Relaxed surfaces of La4FeIr5 (Pbam)

Miller indices refer to the conventional cell with roughly a = 10.0 Å, b = 7.5 Å, c = 5.8 Å. A slab's termination, or an adsorbate's site, needn't be the most stable one. Unless it was free, the lattice is the bulk crystal's, which may come from another functional.

A (210) slab (12 Fe, 60 Ir and 48 La atoms), relaxed in r2SCAN:
120
Lattice="11.5178 0 0 0 18.1603 0 0 0 28.1004" pbc="T T F"
Fe 5.709 6.193 8.029
La 2.902 0.164 8.31
La 8.643 0.344 8.266
La 5.613 9.614 8.421
La 0.126 9.651 8.438
La 0.04 13.933 8.682
La 5.695 13.891 8.706
La 8.763 4.605 8.815
La 2.736 4.531 8.851
Ir 2.869 13.834 8.954
Ir 4.179 7.117 9.611
Ir 7.294 7.074 9.585
Ir 10.149 7.003 9.724
Ir 1.387 7.07 9.745
Ir 1.517 16.207 9.759
Ir 4.272 16.175 9.777
Ir 7.254 16.228 9.78
Ir 10.027 16.267 9.77
Fe 0.044 0.045 9.897
Fe 5.735 0.013 9.933
Ir 10.149 2.126 9.939
Ir 1.395 2.127 9.963
Ir 4.35 2.066 10.013
Ir 7.155 2.081 9.973
Ir 8.722 9.205 10.019
Ir 2.8 9.307 10.015
Ir 10.076 11.422 10.043
Ir 1.53 11.622 9.967
Ir 4.227 11.553 10.005
Ir 7.225 11.35 10.076
La 5.76 4.699 10.916
La 8.63 13.881 11.033
La 11.5 4.699 11.084
La 5.799 8.853 11.587
La 11.49 8.864 11.642
La 2.894 14.023 11.57
La 8.641 18.096 11.661
Ir 8.633 3.329 11.797
La 2.891 18.034 11.763
Ir 2.879 3.263 11.856
Fe 5.756 12.242 11.877
Fe 0.018 12.271 11.861
La 8.656 6.643 12.269
La 2.855 6.651 12.275
La 5.844 15.828 12.401
La 11.449 15.831 12.365
La 0.003 1.829 12.841
La 5.77 1.838 12.83
La 2.887 10.657 12.827
La 8.647 10.72 12.847
Ir 4.336 4.35 13.738
Ir 7.185 4.353 13.737
Ir 7.194 13.245 13.708
Ir 10.096 13.245 13.696
Ir 1.439 4.326 13.798
Ir 10.073 4.328 13.79
Ir 1.391 13.139 13.846
Ir 8.648 15.474 13.849
Ir 4.386 13.147 13.852
Fe 5.757 6.396 13.994
Fe 11.516 6.359 14.106
Ir 10.145 17.768 14.248
Ir 4.314 8.426 14.309
Ir 7.198 8.429 14.302
Ir 2.889 15.442 14.252
Ir 7.15 17.776 14.255
Ir 1.426 8.401 14.363
Ir 10.095 8.404 14.362
Ir 1.435 17.67 14.393
Ir 4.337 17.67 14.404
La 2.888 2.034 15.253
La 8.646 2.098 15.274
La 0.011 10.916 15.271
La 5.762 10.925 15.26
La 0.086 15.087 15.7
La 5.69 15.084 15.736
La 2.897 6.111 15.832
La 8.614 6.103 15.825
Fe 5.778 0.484 16.24
Fe 11.515 0.513 16.223
Ir 8.638 9.492 16.244
Ir 2.874 9.426 16.302
La 8.65 12.881 16.337
La 2.882 12.819 16.439
La 0.04 3.902 16.513
La 5.731 3.891 16.458
La 8.653 16.892 16.53
La 5.741 8.056 17.015
La 2.872 17.034 17.068
La 0.001 8.056 17.183
Ir 1.466 1.405 18.025
Ir 7.29 1.134 18.134
Ir 9.986 1.202 18.095
Ir 4.317 1.333 18.057
Ir 8.559 3.448 18.085
Ir 2.962 3.55 18.082
Ir 7.154 10.628 18.137
Ir 1.396 10.675 18.126
Ir 10.109 10.689 18.086
Ir 4.39 10.628 18.16
Fe 5.803 12.71 18.203
Fe 11.494 12.742 18.168
Ir 4.268 14.648 18.331
Ir 1.495 14.688 18.321
Ir 7.276 14.708 18.342
Ir 10.03 14.74 18.324
Ir 7.145 5.685 18.355
Ir 4.389 5.752 18.376
Ir 9.938 5.638 18.49
Ir 1.535 5.68 18.516
Ir 8.628 17.081 19.147
La 8.495 8.222 19.249
La 3.004 8.15 19.284
La 5.799 16.983 19.418
La 11.454 17.025 19.395
La 5.886 3.105 19.662
La 11.372 3.142 19.68
La 2.884 12.411 19.834
La 8.661 12.589 19.79
Fe 11.468 6.563 20.072

A (110) slab (8 Fe, 40 Ir and 32 La atoms), relaxed in r2SCAN:
80
Lattice="11.5178 0 0 0 12.4973 0 0 0 27.7111" pbc="T T F"
La 0.069 8.683 8.283
La 5.69 8.682 8.283
Ir 8.639 3.824 8.435
Ir 2.88 8.852 8.542
La 5.862 3.69 9.039
La 11.415 3.691 9.037
La 2.879 0.496 9.109
Ir 7.236 6.121 9.079
Ir 10.04 6.121 9.079
Ir 1.519 6.399 9.124
Ir 4.24 6.399 9.124
La 8.639 1.136 9.237
Ir 1.473 10.736 9.968
Ir 4.286 10.736 9.968
Ir 7.252 10.754 9.965
Ir 10.025 10.754 9.965
La 8.638 8.127 10.573
Fe 0.001 0.111 10.687
Fe 5.758 0.111 10.686
Fe 5.771 6.331 11.006
Fe 11.506 6.331 11.007
La 2.879 4.561 11.054
La 2.88 8.131 11.117
Ir 1.45 1.975 11.405
Ir 4.309 1.975 11.405
La 8.639 4.515 11.351
Ir 7.147 1.934 11.72
Ir 10.13 1.934 11.72
La 5.835 9.522 12.323
La 11.442 9.522 12.323
La 8.638 11.852 12.3
La 2.879 11.931 12.445
Ir 7.182 6.617 13.039
Ir 10.094 6.617 13.039
Ir 1.407 6.467 13.065
Ir 4.352 6.467 13.065
La 0.085 3.889 13.457
La 5.674 3.889 13.457
Ir 8.638 8.695 13.596
Ir 2.88 2.313 13.732
Ir 8.638 2.317 13.979
Ir 2.879 8.433 14.115
La 5.844 0.741 14.254
La 11.433 0.741 14.254
Ir 7.165 10.661 14.646
Ir 10.111 10.661 14.646
Ir 1.423 10.511 14.672
Ir 4.335 10.511 14.672
La 8.638 5.197 15.266
La 2.88 5.276 15.411
La 0.075 7.606 15.388
La 5.683 7.606 15.388
Ir 1.388 2.696 15.991
Ir 4.371 2.696 15.992
Ir 7.209 2.656 16.306
Ir 10.068 2.656 16.306
La 2.879 0.115 16.36
La 8.638 8.997 16.595
La 8.638 0.069 16.657
Fe 0.012 10.797 16.705
Fe 5.747 10.797 16.705
Fe 5.76 4.519 17.025
Fe 11.516 4.52 17.024
La 2.88 9.001 17.138
Ir 1.493 6.374 17.746
Ir 4.266 6.374 17.746
Ir 7.232 6.392 17.743
Ir 10.045 6.392 17.743
La 2.878 3.495 18.474
La 8.639 4.135 18.602
Ir 7.278 10.729 18.587
Ir 9.999 10.729 18.587
Ir 1.478 11.007 18.632
Ir 4.281 11.007 18.632
La 0.102 0.94 18.674
La 5.656 0.941 18.672
Ir 8.638 8.276 19.169
Ir 2.879 0.806 19.276
La 5.828 8.446 19.428
La 11.449 8.445 19.428

A (110) slab (12 Fe, 60 Ir and 48 La atoms), relaxed in r2SCAN:
120
Lattice="11.5178 0 0 0 12.4973 0 0 0 33.7467" pbc="T T F"
La 0.054 8.721 8.322
La 5.704 8.72 8.322
Ir 8.639 3.892 8.38
Ir 2.88 8.871 8.547
La 5.888 3.739 8.961
La 11.389 3.74 8.959
La 2.879 0.514 9.125
Ir 7.239 6.186 9.073
Ir 10.038 6.186 9.074
Ir 1.518 6.427 9.102
Ir 4.241 6.427 9.102
La 8.639 1.122 9.238
Ir 1.478 10.728 10.029
Ir 4.28 10.728 10.029
Ir 7.262 10.75 10.092
Ir 10.014 10.751 10.092
La 8.638 8.136 10.636
Fe 0.022 0.092 10.735
Fe 5.737 0.093 10.734
La 2.879 4.617 10.985
Fe 5.761 6.392 10.999
Fe 11.516 6.392 11
La 2.88 8.159 11.124
Ir 1.456 2.01 11.341
Ir 4.303 2.009 11.341
La 8.639 4.572 11.277
Ir 7.106 1.985 11.572
Ir 10.171 1.985 11.572
La 5.84 9.567 12.426
La 11.437 9.567 12.426
La 8.638 11.878 12.413
La 2.879 11.91 12.457
Ir 7.181 6.721 13.032
Ir 10.096 6.721 13.033
Ir 1.402 6.601 13.08
Ir 4.358 6.601 13.08
La 0.094 3.987 13.357
La 5.665 3.987 13.357
Ir 2.88 2.295 13.651
Ir 8.638 2.331 13.725
Ir 8.638 8.698 13.926
La 0.02 0.776 14.152
La 5.739 0.776 14.152
Ir 2.879 8.557 14.177
Ir 1.429 10.617 14.86
Ir 4.33 10.617 14.86
Ir 7.19 10.657 14.863
Ir 10.087 10.657 14.863
La 8.638 5.416 15.237
La 2.879 5.396 15.356
La 5.761 7.77 15.438
La 11.516 7.77 15.438
Ir 1.461 2.806 15.894
Ir 4.298 2.806 15.894
Ir 7.182 2.833 15.881
Ir 10.095 2.833 15.881
La 2.879 0.151 16.482
La 8.638 0.239 16.466
Fe 0 4.631 16.873
Fe 5.759 4.631 16.873
Fe 0 10.879 16.873
Fe 5.759 10.879 16.873
La 2.879 9.022 17.28
La 8.638 9.11 17.264
Ir 1.423 6.428 17.866
Ir 4.336 6.428 17.866
Ir 7.22 6.456 17.852
Ir 10.057 6.456 17.852
La 0.002 1.491 18.308
La 5.757 1.491 18.308
La 8.638 3.866 18.39
La 2.879 3.845 18.51
Ir 1.431 11.102 18.884
Ir 4.328 11.102 18.884
Ir 7.188 11.142 18.887
Ir 10.089 11.142 18.887
Ir 8.638 0.705 19.57
La 5.779 8.485 19.595
La 11.498 8.485 19.595
Ir 2.879 0.563 19.821
Ir 2.88 6.931 20.022
Ir 8.638 6.966 20.096
La 5.853 5.274 20.389
La 11.424 5.274 20.389
Ir 1.422 2.541 20.714
Ir 4.337 2.541 20.714
Ir 7.16 2.66 20.667
Ir 10.116 2.66 20.667
La 8.638 9.849 21.289
La 2.88 9.881 21.334
La 0.08 12.192 21.321
La 5.678 12.192 21.321
Ir 1.347 7.276 22.174
Ir 4.412 7.276 22.175
Ir 7.215 7.252 22.406
Ir 10.062 7.252 22.405
La 2.879 4.69 22.47
La 8.638 1.102 22.622
Fe 0.002 2.87 22.747
Fe 5.757 2.87 22.747
La 8.638 4.645 22.762
Fe 5.781 9.169 23.013
Fe 11.496 9.169 23.012
La 2.88 1.125 23.111
Ir 1.504 11.008 23.655
Ir 4.256 11.009 23.655
Ir 7.237 11.031 23.717
Ir 10.04 11.031 23.717
La 2.878 8.139 24.509
Ir 7.277 2.835 24.645
Ir 10 2.834 24.644
La 8.639 8.747 24.621
Ir 1.48 3.075 24.673
Ir 4.279 3.076 24.673
La 0.129 5.522 24.788
La 5.629 5.523 24.786
Ir 8.638 0.391 25.2
La 5.813 0.541 25.425
La 11.463 0.54 25.425
Ir 2.879 5.369 25.366

A (100) slab (8 Fe, 40 Ir and 32 La atoms), relaxed in r2SCAN:
80
Lattice="7.6073 0 0 0 11.5178 0 0 0 33.7385" pbc="T T F"
La 4.118 0 7.831
La 7.047 2.879 7.836
La 4.118 5.759 7.831
La 7.047 8.638 7.836
Ir 1.783 1.46 8.7
Ir 1.783 4.299 8.7
Ir 1.783 7.219 8.7
Ir 1.783 10.058 8.7
Ir 3.916 2.879 9.163
Ir 3.916 8.638 9.163
Fe 7.572 0 9.53
Fe 7.572 5.759 9.53
Ir 5.722 1.43 10.28
Ir 5.722 4.329 10.28
Ir 5.722 7.189 10.28
Ir 5.722 10.088 10.28
La 3.088 0 11.039
La 3.088 5.759 11.039
La 0.769 2.879 11.084
La 0.769 8.638 11.084
La 4.682 2.879 12.746
La 4.682 8.638 12.746
La 6.956 0 12.83
La 6.956 5.759 12.83
Ir 2.041 1.443 13.478
Ir 2.041 4.315 13.478
Ir 2.041 7.202 13.478
Ir 2.041 10.074 13.478
Ir 7.606 2.879 14.349
Ir 7.606 8.638 14.349
Fe 3.846 0 14.402
Fe 3.846 5.759 14.402
Ir 5.639 1.436 15.346
Ir 5.639 4.323 15.346
Ir 5.639 7.195 15.346
Ir 5.639 10.081 15.346
La 0.691 0 15.925
La 0.691 5.759 15.925
La 3.028 2.879 15.991
La 3.028 8.638 15.991
La 6.831 2.879 17.747
La 6.831 8.638 17.747
La 4.495 0 17.813
La 4.495 5.759 17.813
Ir 1.835 1.436 18.393
Ir 1.835 4.323 18.393
Ir 1.835 7.195 18.393
Ir 1.835 10.081 18.393
Fe 0.042 0 19.336
Fe 0.042 5.759 19.336
Ir 3.802 2.879 19.39
Ir 3.802 8.638 19.39
Ir 5.844 1.443 20.26
Ir 5.844 4.315 20.26
Ir 5.844 7.202 20.26
Ir 5.844 10.074 20.26
La 3.152 0 20.909
La 3.152 5.759 20.909
La 0.878 2.879 20.992
La 0.878 8.638 20.992
La 6.891 0 22.7
La 4.572 2.879 22.654
La 6.891 5.759 22.7
La 4.572 8.638 22.654
Ir 1.918 1.43 23.459
Ir 1.918 4.329 23.459
Ir 1.918 7.189 23.459
Ir 1.918 10.088 23.459
Fe 3.768 0 24.208
Fe 3.768 5.759 24.208
Ir 0.112 2.879 24.576
Ir 0.112 8.638 24.576
Ir 5.587 1.46 25.039
Ir 5.587 4.299 25.039
Ir 5.587 7.219 25.039
Ir 5.587 10.058 25.039
La 0.315 0 25.908
La 3.244 2.879 25.902
La 0.315 5.759 25.908
La 3.244 8.638 25.902

A (021) slab (8 Fe, 40 Ir and 32 La atoms, net moment 0.6 μB), relaxed in r2SCAN:
80
Lattice="9.9152 0 0 0 13.8033 0 0 0 28.3355" pbc="T T F"
Fe 5.512 6.696 7.747
La 8.824 6.643 8.416
La 5.987 13.55 8.423
La 8.339 2.79 8.82
La 6.595 9.804 8.786
Ir 4.091 11.371 8.845
Ir 0.827 4.461 8.871
Ir 6.143 4.668 8.852
Ir 8.648 11.728 8.921
Ir 5.332 2.367 9.593
Ir 9.528 9.332 9.607
La 3.273 8.787 9.882
La 1.653 1.87 9.958
Ir 8.972 0.232 10.093
La 3.405 5.094 10.127
Ir 5.858 7.171 10.077
La 1.508 12 10.12
Ir 3.983 0.119 10.352
Ir 0.907 7.049 10.361
Fe 9.892 4.844 11.072
Fe 4.934 11.728 11.056
La 8.277 11.375 11.647
La 6.557 4.473 11.66
Ir 3.965 2.524 11.845
Ir 9.042 2.628 11.788
Ir 5.788 9.514 11.754
La 6.667 0.811 11.906
La 8.215 7.724 11.935
Ir 0.957 9.437 11.868
Ir 0.114 0.282 12.487
Ir 4.88 7.161 12.482
La 1.616 6.764 13.176
La 3.329 13.672 13.175
Ir 4.02 4.872 13.345
Ir 8.997 5.041 13.376
Ir 0.91 11.785 13.364
Ir 5.83 11.924 13.356
La 1.504 3.075 13.531
La 3.409 9.972 13.508
Fe 4.946 2.707 14.158
Fe 9.904 9.613 14.177
La 8.366 2.347 14.827
La 6.461 9.245 14.804
Ir 0.873 0.395 14.98
Ir 5.868 0.535 14.971
Ir 4.04 7.279 14.96
Ir 8.977 7.448 14.991
La 6.573 5.555 15.16
La 8.286 12.452 15.16
Ir 5.072 12.038 15.849
Ir 9.838 5.159 15.854
La 3.257 4.596 16.4
La 1.709 11.509 16.43
Ir 5.915 2.883 16.468
Ir 4.084 9.692 16.548
Ir 8.923 9.795 16.49
Ir 0.831 2.806 16.581
La 3.319 0.945 16.689
La 1.599 7.847 16.675
Fe 9.892 0.592 17.279
Fe 4.934 7.476 17.263
Ir 5.865 5.27 17.974
Ir 8.94 12.201 17.984
La 6.465 0.32 18.215
La 8.363 7.226 18.209
Ir 4.014 12.088 18.242
Ir 0.9 5.149 18.259
La 6.611 10.45 18.378
La 8.23 3.533 18.454
Ir 4.57 2.988 18.728
Ir 0.374 9.953 18.742
Ir 3.69 0.592 19.415
Ir 9.049 0.949 19.49
La 1.637 2.516 19.55
Ir 1.185 7.652 19.483
Ir 5.784 7.859 19.464
La 3.381 9.529 19.516
La 3.866 5.677 19.919
La 1.029 12.573 19.912
Fe 0.555 5.623 20.588

A (111) slab (12 Fe, 60 Ir and 48 La atoms), relaxed in r2SCAN with the first 44 atoms held:
120
Lattice="12.4973 0 0 -3.2359 16.6845 0 0 0 27.575" pbc="T T F"
Ir 1.849 3.608 11.422
Ir 6.48 11.95 11.422
La 9.378 5.092 11.987
La 1.512 13.434 11.987
La 0.786 0.812 12.09
La 5.417 9.155 12.09
Ir 10.648 2.365 12.607
Ir 2.781 10.707 12.607
Ir 6.599 6.418 12.701
Ir -1.267 14.76 12.701
Fe 0 3.976 13.051
Fe 6.249 3.976 13.051
Ir 2.315 8.147 13.051
Ir 8.564 8.147 13.051
Fe -1.618 12.318 13.051
Fe 4.631 12.318 13.051
Ir 0.697 16.489 13.051
Ir 6.946 16.489 13.051
Ir 5.898 1.533 13.401
Ir 10.529 9.875 13.401
Ir 1.849 5.586 13.495
Ir 6.48 13.928 13.495
La -0.786 7.139 14.013
La 3.844 15.481 14.013
La 3.119 2.86 14.116
La 7.75 11.202 14.116
Ir 10.648 4.343 14.681
Ir 2.781 12.686 14.681
Ir 1.968 0.073 14.795
Ir 6.599 8.415 14.795
La 8.546 2.085 14.855
La 4.476 6.208 14.901
La 0.68 10.427 14.855
La 9.106 14.551 14.901
La 11.818 1.5 15.414
La 8.022 5.718 15.369
La 3.951 9.842 15.414
La 0.155 14.06 15.369
Ir 5.898 3.511 15.475
Ir -1.968 11.854 15.475
Ir 1.849 7.583 15.588
Ir 6.48 15.925 15.588
La 4.748 0.725 16.153
La 9.378 9.067 16.153
La 9.179 0.649 7.855
La 4.947 4.225 7.88
La 1.313 8.991 7.855
La 9.577 12.568 7.88
Ir 2.756 6.761 8.623
Ir 7.387 15.103 8.623
Ir 6.888 2.364 8.699
Ir -0.978 10.706 8.699
Fe 12.464 0.028 8.929
Fe 4.598 8.37 8.929
Fe 6.268 0.023 8.977
Ir 2.608 4.182 8.96
Fe -1.599 8.365 8.977
Ir 7.239 12.524 8.96
Ir 8.785 4.077 9.157
Ir 0.918 12.419 9.157
Ir 10.369 5.999 9.386
Ir 2.503 14.341 9.386
Ir 1.739 1.654 9.457
Ir 6.37 9.997 9.457
La 11.64 3.073 9.7
La 3.773 11.415 9.7
La 7.674 7.192 9.762
La -0.192 15.534 9.762
Ir 10.618 0.391 10.546
Ir 2.752 8.733 10.546
Ir 6.619 4.453 10.6
La 0.598 6.361 10.6
Ir -1.248 12.795 10.6
La 5.228 14.704 10.6
La 4.467 2.158 10.727
La 9.098 10.5 10.727
La 3.991 5.852 11.196
La 8.622 14.194 11.196
La 8.078 1.746 11.252
Ir 10.483 7.924 11.35
La 0.211 10.088 11.252
Ir 2.616 16.266 11.35
La 0.788 4.801 16.261
La 5.419 13.144 16.261
Ir 1.927 2.016 16.789
Ir 10.675 6.281 16.751
Ir 6.558 10.359 16.789
Ir 2.808 14.624 16.751
Ir 10.112 3.741 17.129
Ir 2.245 12.083 17.129
Ir 3.935 3.702 17.224
Fe 0.008 7.902 17.241
Fe 6.178 7.926 17.183
Ir 8.566 12.044 17.224
Fe 4.639 16.244 17.241
Fe -1.689 16.268 17.183
Ir 5.943 5.452 17.435
Ir -1.924 13.794 17.435
Ir 9.717 1.205 17.539
Ir 1.85 9.547 17.539
La 7.214 2.599 18.454
La -0.653 10.942 18.454
Ir 5.763 0.012 18.642
La 3.391 6.415 18.561
Ir 10.394 8.354 18.642
La 8.022 14.757 18.561
Ir 1.672 4.027 18.813
Ir 6.302 12.369 18.813
La -0.356 1.94 19.124
La 8.293 6.253 19.12
La 4.274 10.282 19.124
La 0.427 14.595 19.12
La 3.269 1.692 19.472
Ir 5.901 7.907 19.544
La 7.899 10.034 19.472
Ir -1.965 16.249 19.544
Ir 9.721 3.777 19.625
La -0.74 5.656 19.559
Ir 1.855 12.119 19.625
La 3.891 13.998 19.559

A (011) slab (12 Fe, 60 Ir and 48 La atoms), relaxed in r2SCAN:
120
Lattice="9.9152 0 0 0 19.0826 0 0 0 28.0973" pbc="T T F"
La 8.055 8.077 7.748
La 8.055 17.618 7.748
La 1.587 3.576 7.972
La 1.587 13.117 7.972
Ir 9.382 5.458 8.336
Ir 9.382 14.999 8.336
Ir 0.584 0.577 8.353
Fe 4.898 3.109 8.394
Ir 0.584 10.118 8.353
Fe 4.898 12.651 8.394
Ir 5.912 0.804 8.477
La 8.245 2.291 8.498
Ir 5.912 10.345 8.477
La 8.245 11.832 8.498
Ir 3.943 5.403 8.561
La 1.635 7.19 8.572
Ir 5.323 7.818 8.591
Ir 3.943 14.944 8.561
La 1.635 16.732 8.572
Ir 5.323 17.359 8.591
La 3.321 0.593 10.004
La 6.668 5.397 9.954
La 3.321 10.135 10.004
La 6.668 14.938 9.954
Ir 9.064 7.224 10.538
Ir 9.064 16.765 10.538
Fe 9.829 0.019 10.581
Ir 5.87 2.541 10.584
Fe 9.829 9.56 10.581
Ir 5.87 12.083 10.584
Ir 0.915 2.309 10.662
Ir 0.032 4.766 10.741
Ir 3.931 7.194 10.691
Ir 0.915 11.851 10.662
Ir 0.032 14.307 10.741
Ir 3.931 16.735 10.691
La 6.536 9.005 11.038
La 6.536 18.546 11.038
La 3.344 4.207 11.121
La 3.344 13.748 11.121
La 8.3 2.386 12.406
La 8.3 11.928 12.406
La 1.529 7.069 12.462
La 1.529 16.611 12.462
Ir 5.88 4.29 12.815
Ir 9.02 8.951 12.849
Ir 5.88 13.832 12.815
Ir 9.02 18.492 12.849
Ir 5.017 1.777 12.893
Fe 4.922 6.584 12.862
Ir 4.019 8.919 12.898
Ir 5.017 11.318 12.893
Fe 4.922 16.125 12.862
Ir 4.019 18.46 12.898
Ir 0.939 3.998 13.046
Ir 0.939 13.539 13.046
La 8.379 5.954 13.283
La 8.379 15.495 13.283
La 1.644 1.082 13.361
La 1.644 10.623 13.361
La 6.602 8.903 14.737
La 6.602 18.444 14.737
La 3.421 4.031 14.815
La 3.421 13.572 14.815
Ir 5.896 5.987 15.052
Ir 5.896 15.528 15.052
Ir 4.062 1.034 15.248
Ir 8.977 1.066 15.2
Fe 9.88 3.401 15.235
Ir 0.059 8.208 15.204
Ir 4.062 10.575 15.248
Ir 8.977 10.607 15.2
Fe 9.88 12.942 15.235
Ir 0.059 17.749 15.204
Ir 0.922 5.694 15.282
Ir 0.922 15.236 15.282
La 6.486 2.915 15.635
La 6.486 12.457 15.635
La 3.343 7.598 15.691
La 3.343 17.139 15.691
La 8.301 5.778 16.976
La 8.301 15.319 16.976
La 1.578 0.979 17.059
La 1.578 10.521 17.059
Ir 8.889 2.791 17.406
Ir 4.99 5.219 17.356
Ir 5.873 7.675 17.436
Ir 8.889 12.332 17.406
Ir 4.99 14.76 17.356
Ir 5.873 17.216 17.436
Fe 4.872 0.424 17.517
Ir 0.913 7.443 17.514
Fe 4.872 9.966 17.517
Ir 0.913 16.985 17.514
Ir 4.106 2.761 17.56
Ir 4.106 12.302 17.56
La 1.711 4.588 18.144
La 8.279 9.391 18.094
La 1.711 14.129 18.144
La 8.279 18.933 18.094
Ir 0.366 2.167 19.507
La 6.592 2.794 19.525
Ir 8.901 4.582 19.536
Ir 0.366 11.708 19.507
La 6.592 12.336 19.525
Ir 8.901 14.123 19.536
La 3.287 7.694 19.599
Ir 0.954 9.181 19.62
La 3.287 17.235 19.599
Ir 0.954 18.722 19.62
Fe 9.856 6.875 19.703
Ir 5.542 9.408 19.744
Fe 9.856 16.416 19.703
Ir 5.542 18.949 19.744
Ir 4.424 4.527 19.761
Ir 4.424 14.068 19.761
La 6.545 6.409 20.126
La 6.545 15.95 20.126
La 3.097 1.908 20.35
La 3.097 11.449 20.35

A (101) slab (12 Fe, 60 Ir and 48 La atoms, net moment 0.1 μB), relaxed in r2SCAN with the first 44 atoms held:
120
Lattice="7.6073 0 0 0 22.9326 0 0 0 30.5796" pbc="T T F"
Fe 3.804 1.395 12.8
Ir 3.804 7.128 12.8
Fe 3.804 12.861 12.8
Ir 3.804 18.594 12.8
La 0.675 2.73 13.575
Ir 1.807 5.584 13.576
La 0.81 8.522 13.61
Ir 1.997 11.324 13.564
La 0.675 14.196 13.575
Ir 1.807 17.051 13.576
La 0.81 19.989 13.61
Ir 1.997 22.791 13.564
Ir 5.611 1.492 14.513
La 4.479 4.346 14.514
Ir 5.8 7.218 14.525
La 4.614 10.02 14.48
Ir 5.611 12.958 14.513
La 4.479 15.813 14.514
Ir 5.8 18.684 14.525
La 4.614 21.486 14.48
Fe 0 5.682 15.29
Ir 0 11.415 15.29
Fe 0 17.148 15.29
Ir 0 22.881 15.29
La 2.993 1.343 16.1
Ir 1.807 4.145 16.054
La 3.129 7.017 16.065
Ir 1.997 9.871 16.066
La 2.993 12.809 16.1
Ir 1.807 15.611 16.054
La 3.129 18.483 16.065
Ir 1.997 21.338 16.066
Ir 5.611 0.039 17.015
La 6.797 2.841 16.97
Ir 5.8 5.779 17.003
La 6.932 8.633 17.004
Ir 5.611 11.505 17.015
La 6.797 14.307 16.97
Ir 5.8 17.245 17.003
La 6.932 20.1 17.004
Ir 3.804 4.235 17.78
Fe 3.804 9.968 17.78
Ir 3.804 15.702 17.78
Fe 3.804 21.435 17.78
Fe 4.015 15.694 7.932
Ir 3.707 21.842 8.361
La 0.706 16.76 8.541
La 0.885 22.873 8.49
La 0.609 5.298 8.608
La 0.797 11.21 8.609
Ir 1.994 2.857 8.946
Ir 2.224 14.391 8.872
Ir 2.075 19.934 8.893
Ir 2.113 8.616 8.989
La 4.552 1.538 9.054
La 4.673 7.274 9.349
La 4.762 12.919 9.322
La 4.62 18.752 9.328
Ir 5.784 4.581 9.621
Ir 6.016 10.196 9.648
Ir 5.734 15.836 9.59
Ir 5.914 21.546 9.604
Ir 7.394 2.55 10.245
Ir 0.035 14.142 10.347
Fe 0.079 19.983 10.28
Fe 0.078 8.472 10.36
Ir 2.065 12.646 11.005
La 3.149 4.249 11.071
Ir 1.862 6.888 11.063
La 3.25 9.921 11.098
Ir 1.872 18.397 11.063
La 3.142 21.462 11.122
Ir 1.932 1.318 11.172
La 3.116 15.723 11.157
La 6.868 0.031 11.878
La 6.807 5.695 11.988
Ir 5.848 8.537 12.023
La 6.982 11.496 11.971
Ir 5.655 14.331 12.04
La 6.83 17.198 11.958
Ir 5.825 20.017 11.977
Ir 5.619 2.871 12.062
Ir 1.975 8.485 18.539
Ir 1.954 19.974 18.527
Ir 1.802 2.8 18.564
La 0.82 5.653 18.606
Ir 1.759 14.282 18.594
La 0.779 17.115 18.612
La 0.689 22.791 18.623
La 0.684 11.336 18.682
La 4.514 7.09 19.425
La 4.431 12.909 19.436
La 4.399 1.352 19.521
Ir 5.8 4.392 19.477
Ir 5.644 10.058 19.468
Ir 5.703 15.963 19.533
La 4.441 18.583 19.493
Ir 5.574 21.637 19.501
Fe 7.605 2.857 20.236
Ir 0.078 8.666 20.294
Fe 7.475 14.333 20.282
Ir 0.078 20.282 20.302
Ir 1.771 18.316 20.946
Ir 1.661 1.131 20.972
Ir 1.935 6.917 21.016
Ir 1.622 12.749 20.952
La 3.034 4.022 21.209
La 2.91 15.58 21.278
La 3.02 9.921 21.378
La 2.854 21.217 21.392
Ir 5.585 2.723 21.608
Ir 5.435 20.066 21.626
Ir 5.508 8.317 21.71
Ir 5.473 14.43 21.677
La 6.919 0.102 22.006
La 6.973 5.945 22.003
La 6.644 11.44 22.048
La 6.946 17.62 21.997
Ir 3.853 12.512 22.191
Fe 3.695 7.026 22.643
